Relaxed structures from a DFT study of interstitial H near the interface of Hf0.5Zr0.5O2/SiO2 on Si(001)

They can include metastable forms and reference structures, such as a clean host or a free molecule. Learned potentials proposed many of the starting structures, and made any amorphous part.

A periodic cell (H5Hf17O130Si122Zr16, charge -1), relaxed in r2SCAN:
290
Lattice="10.8885 0 0 0 10.8885 0 1.0861 -0.355 38.0228" pbc="T T T"
O 2.882 2.762 0.201
O 8.346 8.138 0.22
Si 9.482 9.303 0.247
Si 4.08 3.869 0.27
Si 1.627 1.747 0.421
Si 2.039 7.068 0.368
Si 4.143 9.41 0.427
Si 7.242 6.98 0.497
Si 7.551 1.818 0.581
Si 9.222 3.597 0.615
Si 0.272 8.175 1.526
Si 2.864 0.072 1.624
Si 8.519 0.04 1.727
Si 5.71 2.8 1.658
Si 3.07 5.481 1.709
Si 5.67 8.207 1.745
Si 8.347 5.401 1.81
Si 0.136 2.776 1.863
Si 4.307 1.398 2.983
Si 9.822 6.821 2.997
Si 1.558 9.548 2.999
Si 1.6 4.178 3.066
Si 4.371 6.821 3.13
Si 7.066 9.589 3.052
Si 9.815 1.313 3.208
Si 6.958 4.122 3.167
Si 5.659 0.042 4.391
Si 2.959 2.757 4.381
Si 0.249 5.508 4.439
Si 2.939 8.205 4.389
Si 8.435 8.183 4.375
Si 0.288 -0.037 4.502
Si 8.377 2.723 4.452
Si 5.672 5.485 4.54
Si 1.635 1.39 5.796
Si 7.007 1.378 5.794
Si 4.278 4.099 5.811
Si 9.763 4.112 5.78
Si 1.595 6.861 5.79
Si 7.085 6.854 5.811
Si 9.762 9.515 5.805
Si 4.31 9.559 5.771
Si 8.386 0.01 7.127
Si 0.238 2.744 7.141
Si 5.659 2.745 7.15
Si 2.933 5.486 7.146
Si 5.685 8.205 7.147
Si 2.975 0.033 7.17
Si 8.417 5.465 7.172
Si 0.229 8.172 7.174
Si 4.334 1.395 8.538
Si 9.739 1.376 8.489
Si 1.582 4.13 8.506
Si 7.021 4.098 8.51
Si 4.316 6.824 8.505
Si 1.591 9.544 8.511
Si 7.048 9.561 8.518
Si 9.765 6.822 8.551
Si 11.075 -0.008 9.846
Si 5.711 0.039 9.884
Si 8.366 2.719 9.867
Si 2.971 2.796 9.855
Si 5.667 5.458 9.877
Si 11.114 5.454 9.902
Si 2.968 8.193 9.871
Si 8.385 8.189 9.895
Si 1.576 1.394 11.096
Si 9.698 4.095 11.217
Si 1.599 6.833 11.235
Si 7.005 6.827 11.243
Si 4.367 9.551 11.214
Si 7.042 1.373 11.306
Si 4.333 4.118 11.292
Si 9.722 9.549 11.286
Si 2.978 0.096 12.426
Si 11.071 2.666 12.46
Si 2.976 5.526 12.625
Si 8.348 5.468 12.6
Si 5.69 8.195 12.648
Si 11.122 8.182 12.6
Si 8.341 -0.027 12.717
Si 5.691 2.74 12.681
Si 1.541 4.052 13.737
Si 1.677 9.618 13.771
Si 4.29 1.322 13.956
Si 9.79 1.335 13.958
Si 9.742 6.823 13.955
Si 7.019 4.132 14.062
Si 4.26 6.936 14.065
Si 7.009 9.493 14.175
Si 2.633 2.526 15.094
Si 10.947 5.192 15.101
Si 0.563 0.19 15.193
Si 8.73 2.975 15.228
Si 5.846 5.782 15.338
Si 3.283 8.785 15.253
Si 5.103 10.411 15.268
Si 8.246 7.856 15.479
O 1.575 1.397 15.628
O 9.854 4.09 15.702
O 7.064 6.775 15.788
H 0.855 5.822 16.177
O 3.058 3.332 16.436
O 8.175 2.201 16.556
O 11.207 10.258 16.593
H 5.383 -0.044 16.667
O 5.079 5.449 16.736
O 2.491 8.661 16.715
O 8.919 8.124 16.956
Si 1.288 9.373 17.575
O 6.478 3.62 17.873
Si 7.84 2.757 18.045
Si 2.579 3.39 17.986
O 10.023 5.931 17.977
O 1.056 3.992 18.082
Si 5.294 4.689 18.143
Si 9.778 7.52 18.21
O 11.221 8.255 18.247
O 9.216 3.498 18.526
O 2.657 1.91 18.603
O 3.815 4.225 18.654
Si 10.494 4.523 18.659
O 1.974 10.272 18.726
O 7.379 1.575 19.017
O 5.908 5.621 19.31
Si 2.061 0.771 19.574
O 8.973 7.749 19.621
O 11.439 1.267 19.923
O 6.607 10.123 19.989
O 10.731 4.799 20.221
Si 7.489 0.584 20.284
O 9.09 0.286 20.397
Si 6.362 5.25 20.828
O 2.927 0.605 20.916
Si 10.34 1.043 21.065
O 7.813 4.598 21.062
Si 9.182 8.03 21.217
Hf 5.974 8.856 21.348
O 5.284 4.198 21.467
O 6.352 6.722 21.523
O 10.392 8.973 21.503
O 7.073 1.224 21.693
O 3.256 5.782 21.69
Zr 9.707 4.498 21.84
O 9.99 2.438 21.881
O 4.122 8.266 21.898
O 7.857 8.642 22.039
O 9.314 6.639 22.092
O 2.864 3.166 22.205
Si 3.894 4.396 22.239
O 1.53 7.691 22.167
O 10.936 0.285 22.367
Si 3.004 7.206 22.4
O 5.374 10.317 22.616
Hf 3.147 1.064 22.844
Zr 11.541 9.235 23.127
O 11.284 4.816 23.155
O 2.536 9.983 23.294
Zr 7.57 6.679 23.377
Hf 6.569 0.882 23.599
O 4.899 1.986 23.627
O 1.547 1.831 23.721
O 3.827 4.638 23.89
O 8.84 4.894 23.949
O 6.447 5.051 23.863
Hf 10.396 1.558 23.979
O 8.386 2.009 24.03
O 3.321 7.231 24.07
O 5.856 7.649 24.093
Hf 1.835 3.841 24.192
Zr 4.404 9.231 24.172
O 11.439 7.838 24.69
Zr 10.405 6.024 24.792
O 8.702 7.481 24.846
O 10.586 10.643 24.783
O 6.215 10.183 24.943
Hf 5.019 5.957 25.047
O 3.678 0.351 25.066
Zr 7.489 3.645 25.088
O 10.961 3.099 25.275
O 1.379 5.486 25.484
O 6.574 1.704 25.598
Zr 4.529 2.219 25.817
O 2.679 3.002 25.895
O 5.554 4.047 25.977
Hf 2.117 7.34 26.039
O 3.681 8.784 26.073
O 6.681 6.274 26.384
O 3.733 6.081 26.56
O 8.578 9.767 26.594
O 9.752 5.984 26.66
Hf 10.483 10.446 26.834
Zr 6.765 -0.231 26.852
O 1.424 0.794 26.883
Hf 8.266 7.6 26.859
O 1.23 9.135 26.897
O 7.965 3.751 26.99
Zr 2.986 10.48 26.968
O 9.89 1.478 27.098
Hf 0.886 2.729 27.176
O 4.705 0.831 27.374
O 6.492 8.791 27.645
Zr 6.467 4.913 27.988
O 1.82 6.888 28.054
O 9.921 7.927 28.081
O 10.373 3.924 28.242
O 7.254 1.152 28.275
O 2.255 3.772 28.283
Hf 8.862 2.505 28.491
O 4.895 3.634 28.516
Zr 3.299 5.534 28.574
O 8 6.179 28.634
Hf 9.932 5.855 28.827
O 2.767 9.674 28.923
O 10.593 10.327 28.926
O 5.172 6.407 28.952
Zr 11.684 8.515 29.041
O 0.87 1.873 29.367
Zr 5.601 1.881 29.383
O 7.302 3.484 29.509
Hf 5.777 8.339 29.503
O 5.396 10.462 29.739
O 3.664 1.455 29.876
Hf 2.336 3.003 30.154
O 11.005 6.956 30.185
O 9.231 1.827 30.366
O 2.53 5.246 30.352
O 7.401 8.229 30.479
Hf 3.569 10.35 30.59
Zr 10.89 0.484 30.657
O 9.626 4.58 30.806
O 4.403 8.467 30.986
O 0.953 9.326 30.961
O 5.92 2.384 31.407
O 3.906 3.668 31.434
Zr 7.916 3.208 31.546
O 1.921 0.817 31.652
O 1.145 3.54 31.775
Si 10.674 4.417 32.02
Si 7.76 8.405 32.046
O 7.114 4.957 32.167
Hf 11.22 7.794 32.209
O 9.215 7.827 32.301
O 9.947 0.072 32.394
O 2.432 7.187 32.381
O 7.525 9.952 32.441
Zr 2.652 5.058 32.549
Si 4.678 2.776 32.569
O 11.301 5.752 32.643
O 7.919 1.706 32.828
O 3.251 9.875 32.794
O 4.155 1.247 32.854
O 6.552 7.599 32.867
Si 2.721 0.503 33.049
Si 8.487 0.225 33.06
O 4.773 5.956 33.085
Hf 4.046 7.962 33.06
O 9.852 3.57 33.177
Si 6.423 5.956 33.2
H 3.259 3.367 33.425
O 5.507 3.33 33.906
O 11.232 8.685 34.006
O 1.94 0.795 34.402
O 2.378 5.31 34.516
O 7.237 5.83 34.613
O 8.37 0.035 34.688
Si 10.08 3.452 34.826
O 3.428 7.694 34.943
O 11.606 2.926 35.202
O 9.284 7.482 35.349
O 8.915 2.502 35.394
Si 5.204 2.796 35.427
O 9.7 4.925 35.378
Si 2.037 1.964 35.531
O 3.604 2.449 35.513
Si 2.442 6.53 35.54
Si 10.771 8.179 35.452
O 6.308 1.59 35.586
Si 8.539 6.061 35.562
Si 7.911 1.248 35.652
O 11.848 7.076 35.94
O 5.511 3.797 36.698
O 10.777 9.297 36.678
O 1.903 1.276 37.007
O 2.912 5.925 36.991
O 7.922 5.993 37.073
O 8.202 0.796 37.174
H 5.88 9.632 37.245
H 10.806 3.677 37.319
O 4.144 7.923 37.983

A periodic cell (H5Hf17O130Si122Zr16, charge -1), relaxed in r2SCAN:
290
Lattice="10.8885 0 0 0 10.8885 0 1.0861 -0.355 38.0228" pbc="T T T"
O 2.856 2.713 0.176
O 8.333 8.112 0.217
Si 9.519 9.222 0.25
Si 4.041 3.834 0.287
Si 1.587 1.718 0.412
Si 2.018 6.994 0.368
Si 4.109 9.361 0.414
Si 7.213 6.969 0.49
Si 7.538 1.773 0.558
Si 9.199 3.565 0.607
Si 2.831 0.032 1.605
Si 5.692 2.752 1.643
Si 0.267 8.1 1.553
Si 8.526 -0.006 1.695
Si 3.05 5.436 1.736
Si 5.647 8.185 1.747
Si 8.314 5.37 1.792
Si 0.112 2.75 1.865
Si 4.283 1.354 2.97
Si 9.794 6.768 3.005
Si 1.545 9.505 2.998
Si 7.061 9.56 3.038
Si 1.579 4.136 3.081
Si 4.361 6.787 3.134
Si 9.797 1.273 3.197
Si 6.937 4.081 3.154
Si 5.648 0.008 4.379
Si 2.945 2.714 4.381
Si 8.361 2.687 4.443
Si 0.227 5.467 4.449
Si 8.418 8.148 4.372
Si 2.929 8.171 4.392
Si 5.661 5.447 4.538
Si 0.272 10.814 4.495
Si 1.621 1.35 5.794
Si 6.991 1.346 5.787
Si 4.264 4.063 5.808
Si 9.746 4.069 5.783
Si 1.58 6.828 5.79
Si 7.072 6.817 5.811
Si 4.303 9.525 5.767
Si 9.747 9.48 5.802
Si 8.373 -0.02 7.122
Si 0.227 2.707 7.141
Si 5.648 2.713 7.148
Si 2.921 5.454 7.143
Si 5.676 8.172 7.146
Si 2.967 -0.001 7.168
Si 8.407 5.432 7.173
Si 0.217 8.142 7.173
Si 9.727 1.343 8.488
Si 4.325 1.364 8.537
Si 1.572 4.098 8.505
Si 7.01 4.067 8.51
Si 4.305 6.793 8.503
Si 1.582 9.513 8.51
Si 7.038 9.53 8.517
Si 9.756 6.791 8.55
Si 11.068 -0.036 9.844
Si 5.704 0.011 9.883
Si 8.359 2.692 9.866
Si 2.964 2.769 9.854
Si 5.659 5.431 9.876
Si 11.108 5.426 9.902
Si 2.961 8.164 9.871
Si 8.378 8.161 9.895
Si 1.569 1.367 11.095
Si 9.691 4.069 11.217
Si 1.595 6.806 11.235
Si 6.997 6.8 11.243
Si 4.361 9.524 11.215
Si 7.037 1.346 11.305
Si 4.327 4.092 11.292
Si 9.717 9.523 11.286
Si 2.974 0.073 12.426
Si 11.068 2.642 12.459
Si 8.345 5.445 12.601
Si 2.974 5.503 12.627
Si 5.687 8.171 12.649
Si 11.12 8.159 12.6
Si 8.34 -0.05 12.717
Si 5.688 2.718 12.681
Si 1.537 4.031 13.735
Si 1.674 9.596 13.774
Si 4.287 1.303 13.956
Si 9.788 1.314 13.959
Si 9.739 6.803 13.955
Si 7.017 4.109 14.065
Si 4.259 6.914 14.07
Si 7.008 9.471 14.174
Si 2.632 2.51 15.095
Si 10.946 5.173 15.099
Si 0.564 0.174 15.193
Si 8.731 2.956 15.231
Si 5.85 5.763 15.343
Si 3.285 8.768 15.254
Si 5.104 10.392 15.265
Si 8.248 7.84 15.482
O 1.576 1.381 15.629
O 9.854 4.073 15.704
O 7.068 6.756 15.791
H 0.853 5.805 16.174
O 3.057 3.323 16.435
O 8.185 2.186 16.564
O 11.208 10.245 16.596
H 5.383 -0.063 16.665
O 5.089 5.43 16.744
O 2.501 8.657 16.721
O 8.921 8.114 16.959
Si 1.294 9.366 17.577
O 6.484 3.598 17.884
Si 2.583 3.386 17.985
O 10.021 5.928 17.99
Si 7.852 2.745 18.052
O 1.061 3.993 18.086
Si 5.305 4.673 18.152
Si 9.786 7.519 18.215
O 11.233 8.244 18.246
O 9.223 3.493 18.533
O 2.654 1.905 18.6
O 3.822 4.213 18.658
Si 10.5 4.52 18.666
O 1.971 10.269 18.732
O 7.405 1.56 19.026
O 5.925 5.604 19.316
Si 2.057 0.77 19.575
O 8.998 7.771 19.632
O 11.437 1.269 19.93
O 6.617 10.127 20.024
O 10.742 4.795 20.227
Si 7.497 0.59 20.31
O 9.096 0.293 20.455
Si 6.374 5.252 20.84
O 2.928 0.61 20.917
Si 10.358 1.056 21.093
O 7.827 4.603 21.086
Si 9.205 8.051 21.228
Hf 5.978 8.859 21.379
O 5.286 4.208 21.476
O 6.367 6.733 21.517
O 10.407 8.998 21.538
O 7.064 1.253 21.705
O 3.258 5.793 21.709
O 10.016 2.454 21.907
Zr 9.727 4.512 21.853
O 4.117 8.277 21.898
O 9.34 6.653 22.093
O 7.873 8.648 22.052
O 2.864 3.171 22.202
Si 3.892 4.401 22.244
O 1.531 7.697 22.216
O 10.983 0.313 22.391
Si 3.01 7.218 22.421
O 5.367 10.339 22.634
Hf 3.159 1.079 22.837
O 11.307 4.827 23.18
Zr 0.67 9.26 23.164
O 2.558 10.003 23.321
Zr 7.596 6.704 23.375
Hf 6.572 0.899 23.609
O 4.894 1.998 23.635
O 1.587 1.844 23.768
O 6.462 5.077 23.836
O 3.834 4.636 23.898
Hf 10.427 1.578 24.013
O 8.408 2.013 24.04
O 8.862 4.921 23.957
O 3.346 7.242 24.092
O 5.872 7.682 24.062
Hf 1.845 3.854 24.233
Zr 4.413 9.254 24.198
O 11.48 7.872 24.744
O 10.624 -0.23 24.801
Zr 10.436 6.061 24.796
O 8.739 7.516 24.834
O 6.239 10.192 24.948
Hf 5.032 5.98 25.02
O 3.708 0.361 25.118
Zr 7.507 3.666 25.061
O 10.991 3.111 25.312
O 1.402 5.509 25.511
O 6.576 1.726 25.596
Zr 4.539 2.257 25.825
O 5.585 4.08 25.939
O 2.693 3.047 25.965
Hf 2.156 7.341 26.094
O 3.714 8.793 26.108
O 6.706 6.315 26.336
O 3.783 6.071 26.576
O 8.604 9.793 26.584
O 9.772 6.009 26.654
Hf 8.293 7.635 26.847
Zr 6.792 -0.235 26.852
O 1.458 0.806 26.92
Hf 10.517 10.456 26.86
O 7.985 3.789 26.962
O 1.282 9.147 26.957
Zr 3.018 10.495 27.007
O 9.924 1.495 27.11
Hf 0.92 2.743 27.243
O 4.713 0.896 27.408
O 6.522 8.799 27.643
Zr 6.476 4.967 27.928
O 1.884 6.881 28.118
O 9.964 7.96 28.063
O 7.286 1.173 28.236
O 10.375 3.955 28.271
O 4.904 3.643 28.409
O 2.227 3.789 28.407
Hf 8.866 2.541 28.457
Zr 3.342 5.488 28.595
O 8.002 6.218 28.589
Hf 9.929 5.893 28.816
O 5.208 6.427 28.948
O 10.589 10.363 28.916
O 2.803 9.711 28.999
Zr 11.711 8.541 29.078
Zr 5.612 1.913 29.273
O 0.888 1.896 29.397
O 7.272 3.511 29.47
Hf 5.805 8.346 29.518
O 5.443 10.507 29.667
O 3.736 1.518 29.962
O 11.004 6.956 30.174
O 9.218 1.909 30.343
Hf 2.341 2.957 30.322
O 7.466 8.228 30.416
O 3.026 4.98 30.47
Hf 3.676 10.388 30.626
Zr 10.857 0.534 30.661
O 9.51 4.727 30.836
O 11.704 9.443 30.957
O 4.593 8.616 31.119
O 5.798 2.546 31.329
Zr 7.883 3.302 31.499
O 2.414 7.271 31.634
O 1.918 0.947 31.658
O 1.016 3.753 31.684
Si 10.56 4.558 32.045
Si 7.8 8.46 31.986
O 3.422 3.344 32.242
O 7.044 4.976 32.183
Hf 11.25 7.884 32.19
O 9.279 7.952 32.244
O 7.555 10.028 32.293
O 9.934 0.259 32.443
Si 4.78 2.585 32.608
Zr 2.506 5.274 32.562
O 7.775 1.762 32.742
O 11.235 5.849 32.75
O 3.013 9.838 32.765
O 4.236 1.054 32.903
O 6.686 7.641 32.852
Si 8.425 0.311 33.004
Si 2.676 0.505 33.046
O 4.75 6.082 32.984
Hf 3.737 7.917 33.045
O 9.765 3.636 33.163
Si 6.396 6.056 33.175
H 2.289 6.878 33.624
O 5.424 3.273 33.939
O 11.319 8.69 34.014
O 1.888 0.819 34.385
O 8.233 0.065 34.618
O 2.63 4.996 34.58
O 7.194 5.86 34.602
Si 9.987 3.449 34.813
O 3.612 7.585 35.074
O 11.508 2.907 35.18
O 8.809 2.495 35.343
O 9.344 7.443 35.321
O 9.626 4.9 35.409
Si 10.872 8.055 35.422
Si 1.952 1.972 35.529
O 3.514 2.458 35.459
Si 5.117 2.784 35.47
Si 8.499 6.076 35.548
Si 2.579 6.362 35.483
Si 7.822 1.238 35.643
O 6.215 1.573 35.65
O 1.036 6.876 35.749
O 5.437 3.801 36.714
O 10.925 9.129 36.686
O 1.842 1.278 37.002
O 2.901 5.821 37.016
O 8.193 0.764 37.14
O 7.871 6.033 37.054
H 5.841 9.569 37.222
H 10.79 3.638 37.312
O 4.113 7.862 38.01

A periodic cell (H5Hf17O130Si122Zr16, charge -1), relaxed in r2SCAN:
290
Lattice="10.8885 0 0 0 10.8885 0 1.0861 -0.355 38.0228" pbc="T T T"
O 8.322 8.089 0.23
O 2.856 2.698 0.33
Si 9.47 9.241 0.296
Si 1.582 1.713 0.416
Si 2.014 6.979 0.4
Si 4.058 3.787 0.497
Si 7.199 6.939 0.479
Si 4.091 9.347 0.451
Si 7.483 1.775 0.586
Si 9.16 3.542 0.626
Si 2.802 0.011 1.633
Si 0.243 8.092 1.565
Si 8.463 -0.011 1.727
Si 5.687 2.699 1.793
Si 8.282 5.348 1.81
Si 3.002 5.421 1.82
Si 5.626 8.146 1.757
Si 0.073 2.715 1.867
Si 4.248 1.3 3.043
Si 9.765 6.751 3.018
Si 1.52 9.486 3.025
Si 1.518 4.109 3.118
Si 7.02 9.531 3.065
Si 9.759 1.259 3.219
Si 6.936 4.071 3.223
Si 4.329 6.784 3.176
Si 5.613 -0.038 4.433
Si 2.905 2.694 4.413
Si 8.391 8.129 4.391
Si 2.904 8.165 4.431
Si 8.351 2.674 4.493
Si 0.18 5.445 4.481
Si 0.239 10.799 4.513
Si 5.633 5.438 4.574
Si 1.587 1.331 5.823
Si 6.966 1.323 5.813
Si 4.234 4.043 5.83
Si 9.721 4.055 5.833
Si 1.551 6.806 5.808
Si 7.047 6.805 5.841
Si 4.273 9.499 5.822
Si 9.72 9.461 5.821
Si 8.35 -0.039 7.145
Si 2.937 -0.014 7.2
Si 0.207 2.691 7.176
Si 5.622 2.694 7.168
Si 2.896 5.436 7.165
Si 8.376 5.418 7.206
Si 5.652 8.15 7.185
Si 11.081 8.124 7.191
Si 9.703 1.325 8.511
Si 6.981 4.048 8.533
Si 1.553 4.082 8.531
Si 4.28 6.769 8.529
Si 1.555 9.493 8.532
Si 7.018 9.515 8.542
Si 4.301 1.351 8.56
Si 9.733 6.777 8.572
Si 11.045 -0.054 9.865
Si 5.683 -0.003 9.903
Si 8.335 2.675 9.884
Si 2.947 2.755 9.878
Si 5.634 5.41 9.9
Si 11.087 5.412 9.92
Si 2.938 8.147 9.888
Si 8.359 8.148 9.915
Si 1.551 1.349 11.109
Si 9.671 4.053 11.229
Si 4.34 9.507 11.228
Si 7.016 1.331 11.323
Si 4.307 4.074 11.315
Si 1.574 6.792 11.253
Si 6.977 6.785 11.256
Si 9.696 9.508 11.306
Si 2.957 0.056 12.438
Si 11.05 2.627 12.468
Si 8.328 5.431 12.609
Si 2.956 5.489 12.641
Si 11.103 8.147 12.616
Si 8.321 -0.063 12.733
Si 5.671 2.701 12.699
Si 5.669 8.158 12.66
Si 1.52 4.014 13.743
Si 1.659 9.582 13.788
Si 4.272 1.283 13.967
Si 9.776 1.3 13.968
Si 9.723 6.787 13.962
Si 7.003 4.096 14.072
Si 4.244 6.898 14.078
Si 6.99 9.457 14.185
Si 2.62 2.494 15.098
Si 10.933 5.161 15.104
Si 0.552 0.164 15.206
Si 8.723 2.947 15.228
Si 5.839 5.75 15.344
Si 3.273 8.749 15.26
Si 5.087 10.375 15.28
Si 8.232 7.825 15.483
O 1.561 1.373 15.649
O 9.843 4.062 15.715
O 7.054 6.743 15.805
H 0.844 5.795 16.176
O 3.062 3.315 16.429
O 8.174 2.176 16.56
O 11.199 10.232 16.608
H 5.364 -0.082 16.68
O 5.076 5.414 16.744
O 2.489 8.63 16.728
O 8.913 8.102 16.959
Si 1.286 9.345 17.578
O 6.484 3.592 17.897
Si 7.851 2.734 18.046
Si 2.587 3.371 17.976
O 10.014 5.91 17.982
O 1.062 3.972 18.077
Si 5.299 4.664 18.15
Si 9.778 7.502 18.206
O 11.224 8.226 18.254
O 9.226 3.473 18.535
O 2.666 1.886 18.583
O 3.82 4.198 18.663
Si 10.501 4.503 18.651
O 1.971 10.246 18.733
O 7.404 1.539 19.008
O 5.921 5.606 19.308
Si 2.067 0.755 19.556
O 8.986 7.75 19.625
O 11.452 1.265 19.916
O 6.636 10.102 20.002
O 10.754 4.787 20.212
Si 7.512 0.569 20.283
O 9.111 0.28 20.429
Si 6.389 5.243 20.821
O 2.94 0.596 20.898
Si 10.369 1.046 21.072
O 7.842 4.594 21.064
Si 9.211 8.037 21.214
Hf 5.994 8.839 21.356
O 5.307 4.192 21.458
O 6.386 6.72 21.507
O 10.417 8.982 21.515
O 7.081 1.232 21.678
O 3.275 5.78 21.687
Zr 9.74 4.502 21.831
O 10.029 2.442 21.89
O 4.132 8.264 21.88
O 7.886 8.638 22.047
O 9.352 6.642 22.082
O 2.879 3.161 22.181
Si 3.911 4.388 22.218
O 1.544 7.682 22.189
O 10.988 0.296 22.37
Si 3.023 7.205 22.397
O 5.375 10.325 22.608
Hf 3.172 1.06 22.811
Zr 0.681 9.242 23.137
O 11.326 4.827 23.154
O 2.567 9.986 23.295
Zr 7.615 6.694 23.364
Hf 6.591 0.878 23.575
O 4.915 1.986 23.599
O 1.599 1.832 23.739
O 6.481 5.064 23.811
O 3.855 4.623 23.873
O 8.881 4.907 23.944
Hf 10.442 1.561 23.986
O 8.425 1.99 24.012
O 5.886 7.667 24.047
O 3.359 7.231 24.069
Hf 1.862 3.844 24.193
Zr 4.424 9.24 24.171
O 11.498 7.855 24.718
Zr 10.457 6.043 24.78
O 8.766 7.5 24.82
O 10.644 10.644 24.782
O 6.267 10.171 24.913
Zr 7.524 3.647 25.027
Hf 5.052 5.965 24.993
O 3.725 0.346 25.078
O 11.008 3.111 25.275
O 1.425 5.495 25.491
O 6.594 1.707 25.562
Zr 4.554 2.237 25.763
O 2.713 3.033 25.926
O 5.605 4.062 25.916
Hf 2.169 7.336 26.068
O 3.726 8.789 26.089
O 6.736 6.306 26.311
O 3.799 6.071 26.541
O 8.644 9.769 26.567
O 9.814 6.02 26.653
Zr 6.832 -0.247 26.804
Hf 8.329 7.611 26.832
Hf 10.545 10.46 26.84
O 1.48 0.805 26.892
O 8.023 3.782 26.915
O 1.287 9.14 26.933
Zr 3.031 10.485 26.994
O 9.949 1.495 27.066
Hf 0.935 2.744 27.191
O 4.744 0.873 27.357
O 6.554 8.792 27.618
Zr 6.516 4.956 27.9
O 1.918 6.893 28.099
O 9.973 7.941 28.104
O 7.317 1.158 28.195
O 10.403 3.953 28.237
Hf 8.9 2.533 28.43
O 4.913 3.67 28.395
O 2.246 3.782 28.36
Zr 3.377 5.48 28.544
O 8.029 6.217 28.579
Hf 9.961 5.88 28.831
O 5.235 6.418 28.902
O 10.607 10.357 28.913
O 2.773 9.748 28.983
Zr 11.715 8.534 29.069
Zr 5.62 1.903 29.183
O 0.883 1.884 29.381
O 7.317 3.52 29.398
Hf 5.819 8.334 29.468
O 5.455 10.476 29.66
O 3.721 1.508 29.854
Hf 2.338 2.948 30.244
O 11.086 6.93 30.192
O 9.244 1.9 30.314
O 2.953 5.08 30.427
O 7.414 8.22 30.482
Hf 3.691 10.409 30.606
Zr 10.859 0.507 30.668
O 9.55 4.698 30.787
O 4.471 8.518 30.981
O 11.71 9.368 30.979
O 5.847 2.495 31.167
Zr 7.89 3.29 31.449
O 1.92 0.871 31.637
O 1.048 3.708 31.675
Si 10.584 4.528 32.013
O 3.472 3.286 32.098
O 7.073 5.017 32.073
Si 7.72 8.434 32.059
O 2.415 7.203 32.307
O 9.181 7.87 32.329
Hf 11.172 7.873 32.254
O 9.869 0.163 32.403
O 7.474 9.984 32.418
Si 4.842 2.506 32.464
Zr 2.559 5.156 32.541
O 4.293 0.962 32.647
O 7.799 1.754 32.655
O 11.238 5.829 32.693
O 3.1 9.8 32.768
O 6.497 7.63 32.869
Si 8.383 0.307 33.035
Si 2.744 0.474 33.01
O 4.737 5.965 32.98
Hf 4.054 7.965 33.032
O 9.802 3.628 33.144
Si 6.389 5.961 33.164
O 5.534 3.158 33.702
O 11.241 8.749 34.035
O 2.107 0.937 34.373
O 2.423 5.263 34.485
O 7.308 5.854 34.513
O 8.163 0.194 34.647
Si 10.112 3.499 34.797
O 3.461 7.632 34.909
O 11.654 3.01 35.118
H 5.113 4.79 35.139
O 9.307 7.511 35.342
O 9.014 2.509 35.38
O 3.602 2.779 35.447
Si 5.223 3.343 35.426
O 9.732 4.968 35.355
Si 2.134 2.126 35.507
Si 8.556 6.086 35.531
Si 2.482 6.481 35.545
Si 10.8 8.177 35.472
O 6.345 2.036 35.626
Si 7.824 1.43 35.658
O 11.878 7.038 35.859
O 10.825 9.243 36.732
O 1.962 1.362 36.944
O 5.556 3.845 37.046
O 2.887 5.866 36.999
O 7.909 6.007 37.022
O 8.12 0.85 37.146
H 10.747 3.606 37.324
H 5.823 9.567 37.264
O 4.105 7.845 38.008
